Relaxed structures from a DFT study of an N vacancy near the interface of Si3N4 on the polar faces of Al0.25Ga0.75N

They can include metastable forms and reference structures, such as a clean host or a free molecule. Learned potentials proposed many of the starting structures, and made any amorphous part.

A periodic cell (Al20Ga55H21N145Si50, charge +3), relaxed in r2SCAN:
291
Lattice="11.4786 0 0 -0.4415 11.4701 0 -0.3003 -0.2072 23.7841" pbc="T T T"
H 7.366 10.171 0.008
N 10.234 1.167 0.434
N 9.192 4.298 0.63
N 7 1.906 0.731
N 6.126 4.967 0.741
N 4.312 11.001 0.729
N 3.865 2.647 0.842
N 0.007 6.477 0.801
N 1.653 0.336 0.937
N 3.099 5.743 0.911
N 5.258 7.983 0.906
N 2.128 8.815 0.923
N 10.582 9.603 0.864
N 0.781 3.448 0.951
N 8.312 7.299 0.982
N 7.492 10.351 0.992
Ga 8.73 2.413 1.259
Al 9.267 10.903 1.334
Ga 6.548 0.203 1.401
Ga 3.376 0.82 1.448
Al 0.438 1.587 1.404
Ga 5.72 3.12 1.405
Al 4.769 6.213 1.448
Ga 2.655 4.044 1.533
Ga 10.928 4.75 1.527
Ga 7.849 5.489 1.475
Ga 1.818 6.978 1.496
Ga 10.135 7.803 1.461
Ga 3.912 9.269 1.508
Al 0.863 10.121 1.472
Ga 6.984 8.574 1.584
N 8.803 2.463 3.242
N 9.243 10.896 3.235
N 6.54 0.157 3.344
N 0.377 1.694 3.294
N 5.684 3.272 3.347
N 3.508 0.904 3.382
N 2.601 4.01 3.445
N 10.963 4.767 3.399
N 7.844 5.486 3.379
N 4.833 6.276 3.365
N 1.758 7.051 3.443
N 10.11 7.8 3.37
N 3.913 9.275 3.426
N 0.875 10.031 3.363
N 6.957 8.566 3.473
Ga 7.008 1.958 3.942
Ga 1.709 0.395 3.962
Ga 10.111 1.195 3.964
Ga 3.932 2.697 4.011
Ga 0.828 3.453 4.016
Ga 9.198 4.222 4.008
Al 6.098 5.008 3.986
Al 3.068 5.778 3.993
Ga -0.021 6.552 4.047
Ga 8.333 7.292 4.018
Al 5.223 8.032 4.031
Al 2.157 8.815 4.033
Ga 10.562 9.619 3.977
Ga 7.466 10.394 3.981
Ga 4.364 11.096 4.043
N 1.713 0.435 5.913
N 10.11 1.205 5.903
N 7.001 1.93 5.9
N 3.916 2.721 5.94
N 9.258 4.268 5.935
N 6.119 5.014 5.864
N 3.02 5.81 5.888
N 8.344 7.329 5.936
N 5.203 8.097 5.902
N 2.181 8.826 5.921
N 10.55 9.631 5.909
N 7.434 10.432 5.922
N 0.796 3.512 5.95
N -0.016 6.528 5.977
N 4.386 11.103 5.987
Al 6.56 0.191 6.538
Ga 8.77 2.468 6.533
Ga 5.686 3.235 6.549
Al 10.997 4.771 6.547
Ga 7.879 5.53 6.522
Ga 4.795 6.293 6.543
Al 1.74 7.069 6.516
Ga 10.125 7.849 6.548
Ga 6.986 8.621 6.513
Al 3.911 9.341 6.535
Ga 3.473 0.94 6.579
Ga 0.4 1.709 6.58
Ga 2.591 4.019 6.552
Ga 0.85 10.122 6.572
Ga 9.221 10.895 6.554
N 6.547 0.216 8.437
N 11.008 4.781 8.435
N 7.837 5.55 8.45
N 1.747 7.086 8.396
N 3.941 9.323 8.419
N 3.437 1.003 8.535
N 0.433 1.693 8.541
N 8.768 2.497 8.466
N 5.644 3.283 8.502
N 2.628 3.999 8.504
N 4.844 6.309 8.491
N 10.123 7.905 8.481
N 6.959 8.623 8.451
N 0.866 10.19 8.537
N 9.224 10.913 8.496
Ga 9.213 4.309 9.028
Ga -0.02 6.598 9.023
Ga 8.331 7.361 9.012
Al 5.24 8.084 9.031
Ga 10.102 1.234 9.107
Ga 6.99 2 9.095
Al 3.915 2.756 9.117
Ga 0.858 3.51 9.14
Al 6.119 5.032 9.063
Ga 3.041 5.808 9.101
Ga 2.173 8.85 9.107
Ga 7.439 10.408 9.072
Ga 4.319 11.132 9.051
Al 1.735 0.456 9.176
Ga 10.572 9.692 9.177
N 0.007 6.658 10.945
N 8.365 7.407 10.922
N 5.231 8.095 10.918
N 10.084 1.317 11.045
N 3.915 2.785 11.026
N 9.208 4.336 10.95
N 6.138 5.024 10.958
N 2.986 5.849 11.05
N 7.437 10.435 11.031
N 4.262 11.067 10.991
N 1.709 0.482 11.112
N 7.045 2.008 11.066
N 0.832 3.509 11.139
N 2.201 8.815 11.071
N 10.572 9.777 11.192
Ga 6.467 0.194 11.542
Ga 10.985 4.884 11.497
Ga 7 8.623 11.537
Al 8.798 2.598 11.554
Ga 5.683 3.265 11.643
Ga 7.874 5.647 11.556
Ga 4.797 6.289 11.57
Ga 10.129 7.922 11.57
Al 3.949 9.286 11.577
Ga 3.502 0.99 11.689
Al 0.358 1.729 11.655
Al 1.693 7.084 11.658
Ga 9.141 11.049 11.714
Ga 2.606 4.077 11.791
Ga 0.957 10.132 11.814
H 0.213 1.552 13.236
H 3.86 1.234 13.323
N 6.033 0.046 13.361
N 8.958 2.986 13.356
N 10.817 5.236 13.432
N 7.01 8.328 13.436
N 8.096 5.823 13.476
N 5.004 6.148 13.49
N 1.431 7.184 13.546
N 10.044 7.853 13.475
N 4.096 8.743 13.529
N 8.993 0.07 13.748
N 5.525 3.218 13.742
N 2.91 4.337 13.683
H -0.005 4.557 13.84
N 1.586 9.88 13.751
Si 9.163 4.604 13.871
Si 8.438 7.462 13.943
H 4.306 9.689 13.894
H 6.491 3.45 13.998
Si 5.525 7.658 14.023
Si -0.175 6.862 14.079
Si 4.509 4.708 14.244
Si 2.425 8.4 14.248
Si 5.479 1.393 14.346
H 0.44 2.685 14.273
H 9.25 11.014 14.309
Si 6.918 11.292 14.377
Si 8.783 1.774 14.524
N 0.521 3.415 15.003
Si 0.856 10.666 14.998
N 7.187 1.462 15.061
Si 2.126 3.962 15.133
N 1.454 0.864 15.329
N 9.2 4.358 15.545
N 10.633 10.648 15.54
N 4.599 0.527 15.748
N 5.782 7.707 15.746
N 8.531 7.972 15.653
N 6.6 10.292 15.68
N 10.026 1.849 15.767
N 3.258 2.789 15.758
N -0.374 6.787 15.871
N 2.879 8.118 15.949
Si 10.577 3.457 15.964
N 4.589 4.871 16.007
Si -0.152 0.838 16.093
H 9.134 5.21 16.075
Si 2.935 1.221 16.156
Si 7.102 8.743 16.165
N 1.867 5.301 16.305
N 1.338 10.115 16.6
H 7.065 5.585 16.66
Si 9.809 7.569 16.676
Si 4.438 7.943 16.7
Si 5.322 10.98 16.667
H 6.28 2.189 16.896
Si 4.375 3.387 16.905
Si 0.392 5.693 17.032
Si 3.352 5.453 17.131
Si -0.285 10.264 17.12
Si 2.685 9.374 17.2
N 4.39 9.646 17.277
N 10.953 4.17 17.469
N 5.557 2.41 17.591
N -0.131 0.334 17.849
N 2.477 1.418 17.819
N 9.27 6.451 17.854
N 10.628 8.823 17.879
N 7.307 9.043 17.853
N 6.911 0.27 17.974
Si 7.7 5.756 17.962
N 4.095 6.741 17.953
H 1.989 0.64 18.237
N 3.308 4.064 18.156
H 8.608 1.843 18.597
N 0.424 6.585 18.61
Si 9.707 3.762 18.671
Si 7.469 10.554 18.659
N 8.026 4.276 18.785
Si 0.699 8.248 18.828
N 2.186 9.035 18.828
Si 5.885 1.306 18.947
Si 2.422 2.792 18.865
N 9.513 2.094 18.998
N 6.795 6.703 19.033
Si 10.269 6.354 19.243
Si 10.451 0.688 19.313
Si 6.596 8.351 19.257
N 9.081 10.681 19.346
Si 5.099 6.469 19.368
Si 10.044 9.284 19.575
N 4.931 -0.015 19.717
N 0.897 2.827 19.889
N 10.289 4.808 19.944
N 5.372 4.858 19.998
N 5.052 8.123 20.002
N 3.521 2.37 20.11
Si 6.994 4.018 20.144
N 6.768 9.885 20.082
N 6.244 2.463 20.207
N 9.602 7.691 20.155
N 0.177 9.289 20.189
Si 1.819 9.98 20.331
N 2.092 0.205 20.375
Si 3.72 0.748 20.611
Si 4.754 3.37 20.602
Si 4.818 9.786 20.571
Si -0.061 3.948 20.81
Si 1.098 1.421 21.02
N 10.99 0.738 21.067
N 3.181 9.798 21.426
H 1.517 7.213 21.742
Si 8.925 7.501 21.68
Si 7.224 10.188 21.726
H 0.269 8.307 21.786
N 7.396 4.333 21.89
N 8.352 0.317 22.011
N 10.272 3.027 22.2
N 0.593 4.781 22.198
N 0.646 7.461 22.191
N 8.159 8.817 22.226
N 5.541 10.173 22.171
N 4.062 0.883 22.288
N 4.515 3.624 22.281
Si 9.851 1.138 22.38
N 1.696 2.237 22.444
H 5.52 6.1 22.363
N 9.548 6.071 22.403
H 7.586 0.845 22.455
Si 8.933 4.384 22.682
Si 5.787 4.706 22.78
Si 4.045 10.775 22.77
Si 3.467 2.356 22.912
Si -0.204 6.171 22.855
Si 0.506 3.294 23.069
H 10.303 9.392 23.627
H 4.99 7.84 23.67
H 1.825 8.542 23.688
H 7.914 7.208 23.764

A periodic cell (Al20Ga55H21N145Si50, charge +2, net moment 1 μB), relaxed in r2SCAN:
291
Lattice="11.4786 0 0 -0.4415 11.4701 0 -0.3003 -0.2072 23.7841" pbc="T T T"
H 7.287 10.291 0.003
N 10.2 1.207 0.454
N 0.068 6.616 0.529
N 9.154 4.412 0.646
N 6.982 1.985 0.751
N 3.815 2.722 0.81
N 0.754 3.56 0.773
N 6.09 5.034 0.75
N 2.129 8.906 0.826
N 10.567 9.681 0.798
N 4.298 11.089 0.75
N 3.103 5.816 0.908
N 8.306 7.376 0.912
N 5.247 8.054 0.897
N 1.637 0.433 0.954
N 7.472 10.424 0.986
Ga 8.727 2.508 1.232
Al 0.392 1.715 1.326
Ga 10.142 7.858 1.321
Al 9.253 10.97 1.302
Ga 6.541 0.281 1.405
Ga 3.381 0.909 1.431
Ga 5.684 3.195 1.379
Ga 2.579 4.11 1.441
Ga 10.935 4.873 1.379
Ga 7.832 5.577 1.439
Al 4.768 6.28 1.437
Ga 1.801 7.06 1.378
Al 0.838 10.178 1.402
Ga 6.99 8.638 1.542
Ga 3.907 9.341 1.484
N 0.364 1.766 3.24
N 8.79 2.519 3.234
N 9.233 10.941 3.216
N 5.662 3.325 3.336
N 10.963 4.847 3.289
N 10.11 7.845 3.276
N 0.866 10.089 3.305
N 6.53 0.21 3.351
N 3.49 0.96 3.369
N 2.576 4.068 3.384
N 7.826 5.55 3.358
N 4.821 6.332 3.356
N 1.743 7.117 3.362
N 6.952 8.616 3.445
N 3.901 9.327 3.407
Ga 1.685 0.455 3.918
Ga 10.1 1.247 3.925
Ga 6.997 2.017 3.921
Ga 9.202 4.289 3.944
Al 3.046 5.835 3.93
Ga 10.55 9.653 3.921
Ga 3.905 2.763 3.977
Ga 0.807 3.527 3.955
Al 6.088 5.06 3.964
Ga -0.03 6.609 3.981
Ga 8.337 7.345 3.97
Al 5.219 8.082 4.007
Al 2.143 8.864 3.99
Ga 7.459 10.439 3.961
Ga 4.349 11.148 4.025
N 3.004 5.846 5.849
N 1.697 0.463 5.884
N 10.104 1.23 5.879
N 6.992 1.961 5.891
N 3.898 2.754 5.919
N 0.78 3.546 5.91
N 9.258 4.302 5.893
N 6.111 5.046 5.851
N -0.024 6.559 5.932
N 8.344 7.361 5.905
N 5.196 8.13 5.887
N 2.168 8.855 5.891
N 10.544 9.652 5.871
N 7.428 10.457 5.912
N 4.373 11.132 5.977
Al 6.553 0.215 6.522
Ga 8.767 2.501 6.503
Ga 5.674 3.262 6.526
Ga 2.574 4.053 6.52
Al 10.987 4.804 6.516
Ga 7.879 5.56 6.493
Ga 4.781 6.322 6.516
Al 1.725 7.097 6.491
Ga 10.121 7.873 6.526
Ga 6.984 8.643 6.497
Al 3.899 9.366 6.519
Ga 0.837 10.147 6.547
Ga 9.219 10.917 6.531
Ga 3.458 0.967 6.555
Ga 0.389 1.74 6.551
N 6.544 0.214 8.428
N 11 4.791 8.416
N 7.836 5.556 8.434
N 1.734 7.094 8.386
N 6.956 8.62 8.445
N 3.93 9.326 8.413
N 3.429 1.003 8.523
N 0.426 1.699 8.526
N 8.765 2.501 8.45
N 5.637 3.284 8.49
N 2.617 4.006 8.486
N 4.834 6.315 8.48
N 10.118 7.907 8.471
N 0.856 10.191 8.526
N 9.223 10.91 8.487
Ga 9.208 4.311 9.022
Al 6.116 5.033 9.045
Ga -0.031 6.602 9.03
Ga 8.329 7.361 9.017
Al 5.234 8.089 9.028
Ga 4.316 11.133 9.05
Ga 10.096 1.232 9.098
Ga 6.987 1.996 9.08
Al 3.906 2.757 9.095
Ga 0.845 3.516 9.123
Ga 3.029 5.814 9.087
Ga 2.163 8.855 9.112
Ga 7.437 10.403 9.068
Al 1.727 0.454 9.166
Ga 10.567 9.686 9.185
N 6.139 5.004 10.947
N 8.368 7.384 10.936
N 5.228 8.083 10.924
N 10.079 1.288 11.046
N 3.911 2.765 11.011
N 9.205 4.312 10.952
N -0.004 6.637 10.962
N 7.44 10.404 11.033
N 4.267 11.046 10.995
N 1.703 0.455 11.11
N 7.042 1.976 11.061
N 0.825 3.493 11.136
N 2.978 5.834 11.052
N 2.19 8.797 11.091
N 10.569 9.743 11.22
Ga 10.974 4.865 11.526
Ga 6.475 0.156 11.566
Al 8.794 2.571 11.558
Ga 5.686 3.234 11.622
Ga 7.874 5.624 11.571
Ga 4.799 6.272 11.554
Ga 10.123 7.892 11.632
Ga 7.003 8.595 11.565
Al 3.942 9.265 11.602
Ga 3.498 0.963 11.693
Al 0.356 1.705 11.652
Al 1.68 7.063 11.682
Ga 9.139 11.017 11.734
Ga 2.607 4.049 11.755
Ga 0.951 10.112 11.86
H 0.228 1.528 13.235
H 3.839 1.157 13.298
N 6.078 -0.045 13.395
N 8.943 2.929 13.368
N 10.8 5.183 13.476
N 8.079 5.773 13.496
N 5.003 6.107 13.47
N 10.037 7.785 13.548
N 7.006 8.28 13.467
N 1.426 7.11 13.58
N 4.074 8.685 13.564
N 5.559 3.149 13.742
N 2.945 4.272 13.69
N 9.01 -0.028 13.783
N 1.577 9.804 13.823
H -0.027 4.489 13.867
Si 9.137 4.548 13.912
H 4.278 9.628 13.941
H 6.535 3.382 13.966
Si 8.422 7.406 14.026
Si 5.508 7.623 14.049
Si 4.572 4.657 14.238
Si -0.177 6.797 14.172
H 0.434 2.621 14.299
Si 2.406 8.334 14.317
H 9.302 10.945 14.332
Si 5.562 1.307 14.386
Si 8.81 1.689 14.525
Si 6.941 11.162 14.457
N 0.522 3.356 15.022
N 7.227 1.368 15.094
Si 0.9 10.577 15.119
Si 2.124 3.9 15.155
N 1.506 0.789 15.362
N 9.159 4.289 15.581
N 10.677 10.592 15.57
N 4.635 0.466 15.749
N 10.057 1.78 15.744
N 3.316 2.761 15.729
N 8.5 7.856 15.744
N 5.714 7.657 15.766
N 6.583 10.183 15.784
Si 10.554 3.396 15.993
N 4.667 4.856 15.973
N -0.336 6.734 15.987
N 2.813 8.025 16.008
Si -0.126 0.77 16.127
Si 3.005 1.164 16.125
H 9.02 5.097 16.171
N 1.894 5.208 16.306
Si 7.062 8.606 16.295
Si 4.384 7.951 16.732
Si 9.839 7.579 16.792
N 1.328 10.047 16.769
Si 5.267 10.883 16.766
H 6.352 2.077 16.863
Si 4.491 3.37 16.869
Si 3.41 5.43 17.078
Si 0.43 5.554 17.097
Si -0.322 10.187 17.193
N 4.251 9.584 17.385
N 5.649 2.369 17.549
N 10.925 4.105 17.485
Si 2.517 9.141 17.466
H 6.778 6.297 17.603
N 2.589 1.373 17.778
N -0.15 0.319 17.864
N 10.455 8.836 17.866
N 6.875 0.17 18.012
N 9.409 6.428 17.976
N 4.026 6.747 17.954
N 7.142 8.823 18
N 3.43 4.036 18.088
H 2.023 0.632 18.17
H 8.613 1.843 18.281
Si 7.848 6.052 18.573
Si 7.413 10.413 18.71
Si 2.56 2.757 18.78
Si 9.645 3.774 18.751
N 9.397 2.08 18.892
N 7.997 4.385 18.904
Si 5.919 1.322 18.98
N 0.742 6.079 18.967
N 2.018 8.773 19.166
Si 10.322 0.673 19.265
Si 10.444 6.373 19.349
N 9.026 10.621 19.342
Si 10.167 9.252 19.546
Si 6.575 8.221 19.565
N 1.072 2.971 19.692
Si 4.271 6.53 19.698
N 4.953 0.033 19.767
N 10.313 4.761 19.966
N 5.281 5.026 20.035
Si 1.875 7.179 19.994
N 3.581 2.403 20.082
N 7.516 6.895 20.075
N 4.962 8.085 20.072
N 6.666 9.862 20.15
N 6.217 2.57 20.192
Si 6.943 4.126 20.223
Si 0.477 4.469 20.244
N 9.97 7.721 20.246
N 2.108 0.309 20.316
Si 1.712 10.054 20.41
N -0.018 9.854 20.543
Si 3.723 0.797 20.629
Si 4.732 3.472 20.596
Si 4.812 9.845 20.613
Si 1.076 1.571 20.871
N 10.934 0.944 20.965
H -0.383 10.675 21.036
Si 8.693 7.393 21.355
N 0.88 7.333 21.529
H 0.426 8.251 21.453
N 3.15 9.903 21.468
Si 7.258 10.158 21.76
N 8.342 0.336 22.004
N 7.32 4.378 21.956
N 0.652 4.81 21.95
N 8.194 8.793 22.142
N 5.529 10.214 22.227
N 4.032 0.96 22.308
N 1.624 2.297 22.343
N 4.449 3.709 22.274
N 9.54 6.072 22.257
H 7.544 0.862 22.385
Si 9.781 1.275 22.372
N 10.081 3.042 22.36
H 5.453 6.183 22.407
Si -0.147 6.259 22.515
Si 8.927 4.423 22.654
Si 0.341 3.359 22.833
Si 5.74 4.783 22.784
Si 4.04 10.855 22.786
Si 3.393 2.436 22.873
H 1.903 8.658 23.589
H 10.214 9.453 23.557
H 7.939 7.312 23.686
H 4.98 7.903 23.661

A periodic cell (Al20Ga55H21N145Si50, charge +1), relaxed in r2SCAN:
291
Lattice="11.4786 0 0 -0.4415 11.4701 0 -0.3003 -0.2072 23.7841" pbc="T T T"
H 7.289 10.297 0.007
N 10.196 1.209 0.46
N 0.067 6.617 0.532
N 9.155 4.413 0.649
N 6.983 1.986 0.756
N 3.815 2.723 0.813
N 0.756 3.559 0.775
N 6.09 5.035 0.753
N 2.127 8.907 0.835
N 10.567 9.682 0.806
N 4.3 11.089 0.753
N 1.634 0.426 0.916
N 3.104 5.818 0.899
N 8.306 7.377 0.916
N 5.247 8.054 0.901
N 7.472 10.427 0.991
Ga 8.73 2.507 1.234
Al 0.41 1.697 1.323
Ga 10.145 7.861 1.324
Al 9.254 10.973 1.306
Ga 6.537 0.282 1.407
Ga 3.355 0.903 1.423
Ga 5.68 3.194 1.379
Ga 2.582 4.116 1.44
Ga 10.938 4.87 1.381
Ga 7.831 5.577 1.44
Al 4.762 6.279 1.437
Ga 1.806 7.059 1.378
Al 0.842 10.199 1.402
Ga 6.989 8.639 1.544
Ga 3.904 9.343 1.486
N 0.362 1.77 3.243
N 8.789 2.522 3.238
N 9.232 10.944 3.222
N 5.661 3.328 3.338
N 10.963 4.85 3.291
N 10.109 7.847 3.28
N 0.865 10.087 3.312
N 6.529 0.212 3.355
N 3.492 0.963 3.368
N 2.576 4.069 3.386
N 7.826 5.553 3.36
N 4.822 6.335 3.359
N 1.742 7.118 3.366
N 6.952 8.619 3.447
N 3.9 9.329 3.411
Ga 1.685 0.457 3.909
Ga 10.103 1.251 3.927
Ga 6.996 2.02 3.921
Ga 9.202 4.292 3.945
Al 3.045 5.836 3.929
Ga 10.553 9.656 3.923
Ga 3.902 2.762 3.976
Ga 0.806 3.527 3.955
Al 6.087 5.062 3.965
Ga -0.029 6.611 3.983
Ga 8.337 7.348 3.972
Al 5.218 8.085 4.008
Al 2.14 8.866 3.991
Ga 7.459 10.442 3.963
Ga 4.346 11.152 4.025
N 1.697 0.467 5.884
N 10.103 1.234 5.883
N 6.991 1.964 5.893
N 3.898 2.758 5.92
N 0.779 3.55 5.911
N 9.257 4.306 5.895
N 6.111 5.049 5.853
N 3.003 5.849 5.85
N -0.025 6.562 5.935
N 8.343 7.365 5.908
N 5.196 8.134 5.888
N 2.168 8.858 5.894
N 10.543 9.655 5.875
N 7.427 10.461 5.915
N 4.372 11.135 5.979
Al 6.552 0.219 6.525
Ga 8.766 2.504 6.506
Ga 5.673 3.265 6.528
Ga 2.573 4.056 6.521
Al 10.988 4.807 6.519
Ga 7.878 5.563 6.496
Ga 4.78 6.326 6.518
Al 1.725 7.101 6.492
Ga 10.12 7.877 6.53
Ga 6.983 8.647 6.501
Al 3.899 9.37 6.521
Ga 0.837 10.152 6.547
Ga 9.218 10.921 6.535
Ga 3.457 0.971 6.556
Ga 0.39 1.744 6.552
N 6.543 0.219 8.431
N 10.999 4.796 8.418
N 7.835 5.561 8.436
N 1.732 7.1 8.385
N 6.956 8.625 8.448
N 3.93 9.331 8.414
N 3.428 1.008 8.523
N 0.426 1.704 8.527
N 8.764 2.506 8.452
N 5.637 3.29 8.49
N 2.617 4.011 8.485
N 4.834 6.32 8.479
N 10.117 7.912 8.475
N 0.855 10.196 8.527
N 9.222 10.915 8.491
Ga 9.208 4.317 9.027
Al 6.115 5.038 9.05
Ga -0.031 6.606 9.034
Ga 8.329 7.366 9.023
Al 5.233 8.094 9.032
Ga 10.095 1.237 9.101
Ga 6.985 2.002 9.086
Al 3.905 2.763 9.101
Ga 0.847 3.521 9.13
Ga 3.028 5.819 9.092
Ga 2.162 8.86 9.116
Ga 7.435 10.409 9.075
Ga 4.314 11.139 9.055
Al 1.726 0.459 9.169
Ga 10.567 9.691 9.192
N 6.138 5.008 10.947
N 8.368 7.389 10.94
N 5.228 8.09 10.925
N 10.077 1.294 11.048
N 3.909 2.772 11.009
N 9.205 4.318 10.956
N 2.975 5.843 11.046
N -0.004 6.643 10.964
N 7.438 10.41 11.039
N 4.266 11.053 10.999
N 1.702 0.46 11.107
N 7.042 1.983 11.064
N 0.823 3.497 11.135
N 2.19 8.805 11.092
N 10.569 9.75 11.225
Ga 10.977 4.87 11.532
Ga 6.471 0.165 11.575
Al 8.793 2.577 11.562
Ga 5.679 3.24 11.635
Ga 7.87 5.628 11.579
Ga 4.793 6.276 11.561
Ga 10.123 7.897 11.639
Ga 7.001 8.599 11.572
Al 3.942 9.271 11.607
Ga 3.495 0.976 11.699
Al 0.356 1.71 11.654
Al 1.681 7.069 11.689
Ga 9.137 11.023 11.742
Ga 2.604 4.061 11.783
Ga 0.954 10.12 11.87
H 0.226 1.514 13.233
H 3.82 1.159 13.301
N 6.07 -0.029 13.402
N 8.95 2.933 13.371
N 10.809 5.188 13.48
N 8.088 5.775 13.498
N 5.007 6.112 13.468
N 7.008 8.283 13.471
N 1.418 7.136 13.576
N 10.038 7.793 13.553
N 4.077 8.694 13.565
N 5.552 3.155 13.735
N 2.924 4.281 13.672
N 9.004 -0.021 13.788
N 1.587 9.827 13.825
H -0.015 4.497 13.874
Si 9.145 4.553 13.914
H 4.281 9.635 13.945
H 6.52 3.397 13.974
Si 8.424 7.409 14.028
Si 5.509 7.618 14.048
Si 4.53 4.664 14.221
Si -0.17 6.807 14.172
H 0.43 2.613 14.301
Si 2.404 8.345 14.314
H 9.294 10.951 14.339
Si 5.548 1.323 14.4
Si 8.806 1.698 14.533
Si 6.932 11.175 14.464
N 0.527 3.347 15.022
N 7.223 1.38 15.102
Si 2.147 3.874 15.126
Si 0.903 10.588 15.123
N 1.502 0.795 15.375
N 9.167 4.29 15.582
N 10.678 10.593 15.573
N 3.338 2.738 15.729
N 8.501 7.857 15.748
N 4.634 0.454 15.762
N 10.054 1.781 15.751
N 5.714 7.661 15.766
N 6.585 10.187 15.788
Si 10.563 3.395 15.992
N 4.652 4.857 15.964
N -0.334 6.737 15.989
N 2.811 8.032 16.007
Si -0.125 0.773 16.133
Si 3.003 1.167 16.147
H 9.029 5.097 16.174
N 1.893 5.191 16.297
Si 7.062 8.61 16.294
Si 4.381 7.947 16.73
Si 9.841 7.579 16.793
N 1.328 10.048 16.774
Si 5.263 10.879 16.77
H 6.351 2.082 16.866
Si 4.481 3.366 16.861
Si 3.404 5.422 17.071
Si 0.438 5.548 17.089
Si -0.321 10.188 17.195
N 4.255 9.578 17.395
N 10.925 4.105 17.486
Si 2.52 9.141 17.466
N 5.651 2.377 17.554
H 6.777 6.298 17.606
N 2.587 1.363 17.797
N -0.155 0.317 17.869
N 10.455 8.837 17.868
N 6.875 0.17 18.016
N 9.409 6.429 17.977
N 4.019 6.743 17.951
N 7.143 8.825 18.001
N 3.43 4.04 18.096
H 2.063 0.613 18.221
H 8.616 1.843 18.284
Si 7.848 6.053 18.574
Si 7.413 10.415 18.713
Si 2.561 2.759 18.78
Si 9.648 3.776 18.751
N 9.398 2.082 18.898
N 7.998 4.386 18.907
Si 5.917 1.327 18.977
N 0.744 6.079 18.971
N 2.017 8.774 19.17
Si 10.323 0.673 19.27
Si 10.447 6.374 19.347
N 9.025 10.621 19.35
Si 10.168 9.253 19.549
Si 6.574 8.221 19.563
N 1.071 2.972 19.694
Si 4.27 6.528 19.692
N 4.952 0.035 19.769
N 10.314 4.762 19.967
N 5.286 5.029 20.04
Si 1.876 7.179 19.995
N 3.58 2.405 20.087
N 7.517 6.897 20.076
N 4.961 8.083 20.071
N 6.217 2.571 20.196
Si 6.943 4.126 20.225
Si 0.478 4.471 20.245
N 9.971 7.721 20.247
N 6.665 9.861 20.152
N 2.108 0.308 20.331
Si 1.712 10.054 20.418
N -0.018 9.854 20.547
Si 3.725 0.8 20.633
Si 4.732 3.475 20.596
Si 4.811 9.846 20.614
Si 1.079 1.575 20.876
N 10.936 0.945 20.971
H -0.383 10.675 21.042
Si 8.693 7.393 21.355
N 0.88 7.336 21.533
H 0.427 8.253 21.456
N 3.152 9.9 21.473
Si 7.258 10.157 21.762
N 8.344 0.335 22.008
N 7.322 4.378 21.959
N 0.649 4.814 21.952
N 8.193 8.792 22.143
N 5.53 10.214 22.229
N 4.037 0.963 22.311
N 1.631 2.311 22.339
N 4.452 3.71 22.275
N 9.539 6.073 22.26
H 7.546 0.86 22.39
Si 9.785 1.274 22.378
N 10.083 3.043 22.364
H 5.458 6.185 22.411
Si -0.147 6.261 22.518
Si 8.929 4.423 22.656
Si 0.346 3.361 22.837
Si 5.741 4.783 22.786
Si 4.04 10.856 22.79
Si 3.392 2.437 22.875
H 1.9 8.664 23.598
H 10.221 9.459 23.566
H 7.942 7.313 23.69
H 4.979 7.904 23.665
